Relaxed structures from a DFT study of the aqueous equilibrium [Zn(C5H7O2)(H2O)4]⁺ ⇌ [Zn(C5H7O2)(OH)(H2O)3] + H⁺; ligand, in any protonation state: acetylacetonate

They can include metastable forms and fragments. Learned potentials proposed many of the starting structures.

A dissolved species (5 C, 15 H, 6 O and 1 Zn atoms, charge +1, singlet), relaxed in B3LYP-D4 in a continuum of water:
27
pbc="F F F"
Zn -1.127 0.525 -0.231
C 1.737 -0.426 2.873
C 1.121 -0.316 1.501
O -0.036 0.227 1.453
C 1.839 -0.805 0.39
C 1.425 -0.789 -0.957
C 2.341 -1.359 -2.011
O 0.313 -0.321 -1.384
H 2.727 -0.898 2.857
H 1.065 -1.007 3.526
H 1.821 0.582 3.313
H 2.817 -1.24 0.594
H 2.572 -0.576 -2.751
H 1.816 -2.166 -2.549
H 3.276 -1.751 -1.592
O -2.186 -1.381 -0.027
O -2.628 1.532 0.934
O -0.298 2.511 -0.576
O -2.455 0.817 -1.903
H -0.944 3.211 -0.764
H -3.531 1.202 0.794
H -3.097 -1.301 0.297
H -2.417 0.093 -2.549
H -2.253 1.62 -2.41
H -1.746 -1.972 0.605
H -2.475 1.459 1.89
H 0.322 2.529 -1.323

A dissolved species (5 C, 13 H, 5 O and 1 Zn atoms, charge +1, singlet), relaxed in B3LYP-D4 in a continuum of water:
24
pbc="F F F"
Zn 0.021 -0.86 1.06
C -0.234 -0.481 -3.227
C -0.141 -0.092 -1.775
O -0.106 -1.062 -0.94
C -0.099 1.275 -1.429
C -0.014 1.808 -0.131
C 0.019 3.301 0.055
O 0.039 1.118 0.952
H 0.627 -1.119 -3.486
H -0.258 0.388 -3.896
H -1.143 -1.087 -3.38
H -0.136 1.99 -2.25
H -0.023 3.845 -0.897
H 0.938 3.579 0.596
H -0.832 3.605 0.688
O -1.707 -1.973 1.351
O 1.775 -1.976 1.139
O 0.094 -0.67 3.185
H 0.698 0.027 3.49
H 1.904 -2.604 0.409
H -1.913 -2.621 0.657
H 1.933 -2.477 1.956
H 0.352 -1.467 3.676
H -1.795 -2.446 2.195

A dissolved species (5 C, 11 H, 4 O and 1 Zn atoms, charge +1, singlet), relaxed in B3LYP-D4 in a continuum of water:
21
pbc="F F F"
Zn 1.174 -0.549 -0.998
C 0.07 -0.087 3.051
C 0.018 -0.027 1.55
O 1.036 -0.533 0.945
C -1.097 0.558 0.919
C -1.322 0.704 -0.464
C -2.588 1.358 -0.942
O -0.52 0.318 -1.395
H -0.818 0.354 3.519
H 0.972 0.441 3.402
H 0.169 -1.139 3.366
H -1.877 0.941 1.576
H -3.234 1.678 -0.114
H -2.331 2.229 -1.567
H -3.138 0.651 -1.584
O 1.363 -2.36 -1.869
O 2.798 0.437 -1.677
H 2.257 -2.745 -1.884
H 3.611 -0.088 -1.783
H 0.774 -3.061 -1.54
H 2.685 0.923 -2.512

A dissolved species (5 C, 15 H, 6 O and 1 Zn atoms, charge +1, singlet), relaxed in B3LYP-D4 in a continuum of water:
27
pbc="F F F"
Zn -1.118 0.478 -0.238
C 1.74 -0.439 2.876
C 1.134 -0.32 1.501
O -0.03 0.207 1.451
C 1.868 -0.785 0.389
C 1.467 -0.757 -0.962
C 2.401 -1.304 -2.012
O 0.353 -0.301 -1.395
H 1.8 0.562 3.334
H 2.739 -0.893 2.861
H 1.075 -1.045 3.513
H 2.849 -1.209 0.597
H 2.62 -0.513 -2.749
H 1.896 -2.119 -2.556
H 3.342 -1.677 -1.589
O -2.08 -1.467 0.057
O -2.687 1.462 0.857
O -0.353 2.502 -0.547
O -2.418 0.647 -1.945
H -1.039 3.173 -0.694
H -3.532 0.984 0.848
H -3.021 -1.5 -0.181
H -1.982 0.386 -2.773
H -2.748 1.546 -2.106
H -2.041 -1.763 0.981
H -2.472 1.577 1.797
H 0.236 2.568 -1.316

A dissolved species (5 C, 15 H, 6 O and 1 Zn atoms, charge +1, singlet), relaxed in B3LYP-D4 in a continuum of water:
27
pbc="F F F"
Zn 0.145 -1.182 0.463
C -1.22 2.761 1.594
C -0.672 1.643 0.744
O -0.545 0.513 1.33
C -0.343 1.907 -0.602
C 0.185 0.995 -1.539
C 0.473 1.474 -2.94
O 0.451 -0.234 -1.308
H -1.316 3.705 1.043
H -2.207 2.466 1.988
H -0.558 2.912 2.463
H -0.513 2.923 -0.954
H 1.538 1.305 -3.169
H 0.234 2.536 -3.082
H -0.11 0.871 -3.655
O 2.173 -0.838 1.206
O -1.88 -1.827 -0.047
O -0.149 -2.293 2.28
O 0.844 -3.003 -0.447
H 2.855 -1.024 0.541
H 2.313 0.09 1.457
H -2.441 -1.087 -0.332
H -1.903 -2.459 -0.783
H -0.783 -3.022 2.197
H 0.66 -2.695 2.636
H 1.406 -2.86 -1.226
H 1.361 -3.578 0.14

A dissolved species (5 C, 17 H, 7 O and 1 Zn atoms, charge +1, singlet), relaxed in B3LYP-D4 in a continuum of water:
30
pbc="F F F"
Zn 1.245 -0.239 0.909
C -1.801 -2.115 -0.71
C -1.428 -0.688 -0.384
O -0.77 -0.508 0.706
C -1.818 0.33 -1.267
C -1.696 1.741 -1.091
C -2.316 2.631 -2.149
O -1.138 2.324 -0.118
H -2.415 -2.2 -1.615
H -2.344 -2.55 0.145
H -0.88 -2.707 -0.842
H -2.364 0.011 -2.155
H -1.546 3.314 -2.542
H -3.094 3.256 -1.68
H -2.76 2.067 -2.98
O 1.692 -2.293 0.468
O 1.01 1.818 1.246
O 1.515 0.241 -1.185
O 1.071 -0.648 3.019
O 3.367 -0.029 1.144
H 0.925 -2.878 0.577
H 0.857 2.023 2.181
H 2.02 -0.433 -1.667
H 3.78 -0.651 1.765
H 0.264 -1.142 3.238
H 0.664 0.306 -1.655
H 3.627 0.854 1.454
H 2.39 -2.68 1.02
H 0.145 2.016 0.771
H 1.799 -1.171 3.395

A dissolved species (5 C, 15 H, 6 O and 1 Zn atoms, charge +1, singlet), relaxed in B3LYP-D4 in a continuum of water:
27
pbc="F F F"
Zn -1.174 0.436 -0.253
C 1.724 -0.404 2.848
C 1.109 -0.309 1.475
O -0.065 0.199 1.428
C 1.843 -0.771 0.364
C 1.43 -0.766 -0.985
C 2.366 -1.306 -2.037
O 0.304 -0.337 -1.412
H 1.766 0.602 3.297
H 2.732 -0.837 2.831
H 1.074 -1.018 3.493
H 2.834 -1.175 0.568
H 2.562 -0.519 -2.785
H 1.875 -2.138 -2.566
H 3.319 -1.654 -1.618
O -2.131 -1.505 0.021
O -2.838 1.289 0.82
O -0.511 2.508 -0.485
O -2.383 0.651 -2.014
H -0.569 2.831 -1.399
H -3.16 0.729 1.545
H -3.084 -1.524 -0.161
H -1.873 0.633 -2.841
H -2.907 1.468 -2.053
H -2.038 -1.845 0.926
H -2.625 2.142 1.232
H 0.422 2.618 -0.239

A dissolved species (5 C, 15 H, 6 O and 1 Zn atoms, charge +1, singlet), relaxed in B3LYP-D4 in a continuum of water:
27
pbc="F F F"
Zn -1.146 0.456 -0.239
C 1.729 -0.453 2.865
C 1.124 -0.328 1.49
O -0.046 0.188 1.444
C 1.863 -0.774 0.375
C 1.459 -0.741 -0.975
C 2.397 -1.269 -2.032
O 0.338 -0.295 -1.402
H 1.778 0.545 3.332
H 2.733 -0.895 2.847
H 1.07 -1.072 3.496
H 2.85 -1.188 0.579
H 2.604 -0.47 -2.763
H 1.901 -2.087 -2.58
H 3.343 -1.634 -1.613
O -2.102 -1.484 0.05
O -2.772 1.384 0.825
O -0.443 2.511 -0.481
O -2.399 0.617 -1.982
H -1.029 3.081 -1.004
H -3.351 0.743 1.27
H -3.048 -1.521 -0.164
H -1.914 0.488 -2.813
H -2.845 1.474 -2.078
H -2.033 -1.809 0.962
H -2.477 1.987 1.527
H 0.414 2.546 -0.936

A dissolved species with 12 outer waters (5 C, 39 H, 18 O and 1 Zn atoms, charge +1, singlet), relaxed in B3LYP-D4 in a continuum of water:
63
pbc="F F F"
Zn 0.232 -0.006 -0.55
C 3.339 -1.287 2.243
C 2.663 -0.967 0.936
O 1.541 -0.361 1.017
C 3.31 -1.323 -0.269
C 2.85 -1.096 -1.584
C 3.712 -1.511 -2.746
O 1.738 -0.541 -1.881
H 3.592 -0.344 2.756
H 4.252 -1.88 2.112
H 2.633 -1.828 2.893
H 4.269 -1.83 -0.172
H 3.952 -0.62 -3.35
H 3.142 -2.196 -3.394
H 4.644 -1.996 -2.43
O -0.381 -2.047 -0.421
O -1.296 0.729 0.728
O 0.932 2.058 -0.701
O -1.116 0.219 -2.236
H 0.748 2.487 -1.577
H -1.638 0.097 1.426
H -1.245 -2.228 -0.85
H -0.623 0.419 -3.064
H -1.78 0.929 -2.086
H -0.425 -2.434 0.491
H -0.988 1.534 1.204
H 1.919 2.052 -0.612
O 3.649 1.995 -0.451
H 3.951 2.432 0.361
H 3.891 1.06 -0.33
O 0.972 1.107 3.294
H 0.631 1.91 2.85
H 1.167 0.5 2.541
O 0.565 3.146 -3.162
H 0.654 2.302 -3.663
H -0.34 3.446 -3.335
O -4.858 -0.988 1.986
H -5.3 -1.84 2.118
H -4.84 -0.854 1.002
O -2.21 -0.922 2.592
H -2.001 -0.491 3.458
H -3.193 -0.969 2.485
O -0.099 3.06 1.591
H 0.324 2.925 0.707
H -0.553 3.914 1.56
O 0.826 0.584 -4.122
H 1.332 0.078 -3.434
H 0.978 0.146 -4.971
O -1.136 0.245 4.8
H -0.354 0.574 4.282
H -1.554 1.042 5.16
O -4.751 -0.533 -0.706
H -4.325 0.343 -0.832
H -4.12 -1.151 -1.138
O -3.094 1.708 -1.073
H -3.265 2.658 -0.993
H -2.522 1.465 -0.304
O -0.516 -2.96 2.118
H -1.204 -2.296 2.381
H -0.937 -3.826 2.228
O -2.707 -2.007 -1.927
H -2.196 -1.237 -2.272
H -2.844 -2.598 -2.683

A dissolved species (5 C, 10 H, 4 O and 1 Zn atoms, singlet), relaxed in B3LYP-D4 in a continuum of water:
20
pbc="F F F"
Zn -1.24 1.499 -0.225
C 0.882 -0.912 2.584
C 0.464 -0.297 1.276
O -0.465 0.586 1.353
C 1.098 -0.711 0.088
C 0.853 -0.236 -1.217
C 1.652 -0.795 -2.364
O -0.012 0.658 -1.531
H 0.003 -1.375 3.064
H 1.67 -1.666 2.463
H 1.237 -0.117 3.26
H 1.869 -1.474 0.19
H 2.186 0.028 -2.867
H 2.374 -1.556 -2.043
H 0.962 -1.233 -3.104
O -2.977 0.355 -0.559
O -1.656 3.336 -0.372
H -3.81 0.779 -0.295
H -2.976 -0.513 -0.121
H -2.114 3.646 0.422

A dissolved species (5 C, 12 H, 5 O and 1 Zn atoms, singlet), relaxed in B3LYP-D4 in a continuum of water:
23
pbc="F F F"
Zn -0.05 -0.852 -1.594
C 2.598 0.297 1.564
C 1.342 0.145 0.746
O 1.476 -0.494 -0.356
C 0.141 0.702 1.233
C -1.13 0.682 0.622
C -2.284 1.356 1.319
O -1.409 0.134 -0.502
H 2.429 0.84 2.503
H 3.356 0.829 0.966
H 3.008 -0.702 1.788
H 0.204 1.213 2.193
H -2.696 2.139 0.661
H -1.996 1.803 2.279
H -3.087 0.619 1.484
O 0.529 1.038 -2.696
O -0.27 -1.737 -3.268
O -0.41 -2.749 -0.369
H -0.12 1.306 -3.367
H 0.596 1.8 -2.098
H -0.519 -2.661 -3.127
H -1.263 -3.171 -0.559
H -0.445 -2.535 0.577

A dissolved species (5 C, 14 H, 6 O and 1 Zn atoms, singlet), relaxed in B3LYP-D4 in a continuum of water:
26
pbc="F F F"
Zn 0.801 -1.192 0.332
C -2.517 0.809 -1.647
C -1.263 0.636 -0.826
O -0.834 -0.563 -0.718
C -0.664 1.773 -0.249
C 0.505 1.797 0.543
C 0.999 3.122 1.071
O 1.198 0.774 0.861
H -2.342 0.42 -2.664
H -3.326 0.204 -1.206
H -2.841 1.856 -1.711
H -1.151 2.73 -0.434
H 0.364 3.964 0.765
H 1.042 3.08 2.172
H 2.028 3.293 0.715
O 0.127 -3.221 -0.428
O -0.639 -1.404 2.096
O 1.939 -0.932 -1.627
O 2.273 -2.11 1.233
H 1.354 -1.041 -2.394
H 2.795 -1.467 1.732
H -0.832 -3.25 -0.569
H -1.542 -1.596 1.796
H -0.404 -2.148 2.673
H 2.623 -1.612 -1.736
H 0.306 -3.923 0.218

A dissolved species (5 C, 8 H, 3 O and 1 Zn atoms, singlet), relaxed in B3LYP-D4 in a continuum of water:
17
pbc="F F F"
Zn 0.679 -1.197 1.868
C 2.135 0.73 -1.6
C 1.173 0.213 -0.568
O 1.708 -0.433 0.409
C -0.206 0.454 -0.72
C -1.234 0.045 0.149
C -2.66 0.39 -0.172
O -1.063 -0.624 1.237
H 1.63 1.269 -2.41
H 2.863 1.398 -1.111
H 2.704 -0.116 -2.018
H -0.508 1.015 -1.603
H -3.25 -0.539 -0.237
H -2.754 0.952 -1.11
H -3.082 0.984 0.656
O 1.299 -2.142 3.327
H 0.564 -2.4 3.903

A dissolved species with 12 outer waters (5 C, 38 H, 18 O and 1 Zn atoms, singlet), relaxed in B3LYP-D4 in a continuum of water:
62
pbc="F F F"
Zn -0.277 0.219 -0.551
C -3.014 3.346 -1.895
C -1.791 2.715 -1.278
O -1.846 1.447 -1.112
C -0.704 3.536 -0.921
C 0.48 3.132 -0.269
C 1.489 4.18 0.127
O 0.768 1.927 0.038
H -3.186 2.901 -2.888
H -3.894 3.105 -1.277
H -2.925 4.435 -1.994
H -0.808 4.601 -1.128
H 1.225 5.179 -0.24
H 1.56 4.208 1.227
H 2.483 3.894 -0.252
O -1.507 -1.464 -1.36
O -1.19 0.067 1.428
O 0.576 0.544 -2.596
O 1.177 -1.115 -0.111
H 0.076 0.003 -3.25
H 1.555 -0.904 0.755
H -2.451 -1.546 -1.082
H -2.172 0.107 1.331
H -0.96 -0.76 1.931
H 1.482 0.166 -2.573
H -1.086 -2.281 -1.017
O 2.768 1.319 1.799
H 2.059 1.567 1.158
H 3.472 0.914 1.249
O -3.793 0.49 0.648
H -3.287 0.902 -0.086
H -4.014 -0.404 0.307
O 4.645 -0.097 0.246
H 5.54 0.193 0.011
H 4.172 -0.263 -0.611
O -2.639 -3.93 0.998
H -2.816 -4.853 0.761
H -1.717 -3.758 0.698
O -0.294 -2.098 2.773
H 0.605 -1.712 2.939
H -0.167 -2.707 2.021
O 2.164 -0.981 3.206
H 2.293 -0.103 2.769
H 2.84 -1.548 2.767
O 3.006 -0.653 -1.848
H 2.306 -0.921 -1.149
H 3.245 -1.468 -2.314
O 4.134 -2.355 1.767
H 3.722 -2.991 1.163
H 4.385 -1.591 1.194
O -4.01 -2.053 -0.389
H -3.617 -2.809 0.122
H -4.666 -2.437 -0.989
O -0.05 -3.33 0.152
H 0.487 -4.077 -0.149
H 0.53 -2.482 0.051
O -1.064 -1.147 -4.045
H -1.364 -1.349 -3.126
H -1.81 -0.692 -4.462
O -0.498 2.25 3.008
H -0.736 1.474 2.449
H -0.89 2.057 3.871

A dissolved species with 12 outer waters (5 C, 34 H, 16 O and 1 Zn atoms, singlet), relaxed in B3LYP-D4 in a continuum of water:
56
pbc="F F F"
Zn 0.398 -0.107 1.063
C 1.827 -3.316 3.479
C 1.631 -2.425 2.283
O 0.991 -1.337 2.501
C 2.15 -2.831 1.033
C 2.134 -2.097 -0.168
C 2.798 -2.654 -1.395
O 1.581 -0.946 -0.31
H 0.841 -3.575 3.901
H 2.374 -4.235 3.236
H 2.374 -2.758 4.257
H 2.666 -3.79 1.009
H 3.569 -1.946 -1.741
H 3.254 -3.636 -1.218
H 2.052 -2.735 -2.202
O -1.395 -0.846 0.441
O 0.306 1.783 1.153
H -2.218 -0.496 0.891
H -1.398 -1.845 0.45
H 0.708 2.189 1.948
O 0.599 2.868 -1.215
H 1.273 3.564 -1.212
H 0.565 2.507 -0.273
O -3.502 0.369 1.494
H -3.091 1.276 1.445
H -3.661 0.209 2.437
O 1.115 0.522 -2.551
H 0.995 1.414 -2.14
H 1.4 -0.053 -1.8
O -1.399 4.435 3.216
H -1.781 3.856 2.507
H -2.001 4.344 3.97
O 1.087 3.242 3.469
H 0.2 3.677 3.479
H 1.109 2.701 4.272
O -1.112 -3.492 0.214
H -1.037 -3.482 -0.774
H -0.202 -3.629 0.526
O -1.006 -3.217 -2.517
H -0.107 -3.354 -2.854
H -1.142 -2.238 -2.546
O -1.436 -0.489 -2.321
H -0.545 -0.097 -2.499
H -1.473 -0.549 -1.338
O -3.275 1.493 -2.778
H -3.343 1.637 -3.734
H -2.618 0.758 -2.675
O -2.105 3.587 -1.381
H -1.14 3.395 -1.415
H -2.524 2.87 -1.914
O 3.013 0.298 -4.526
H 3.831 0.68 -4.174
H 2.352 0.413 -3.801
O -2.167 2.701 1.244
H -1.238 2.314 1.217
H -2.28 3.075 0.336
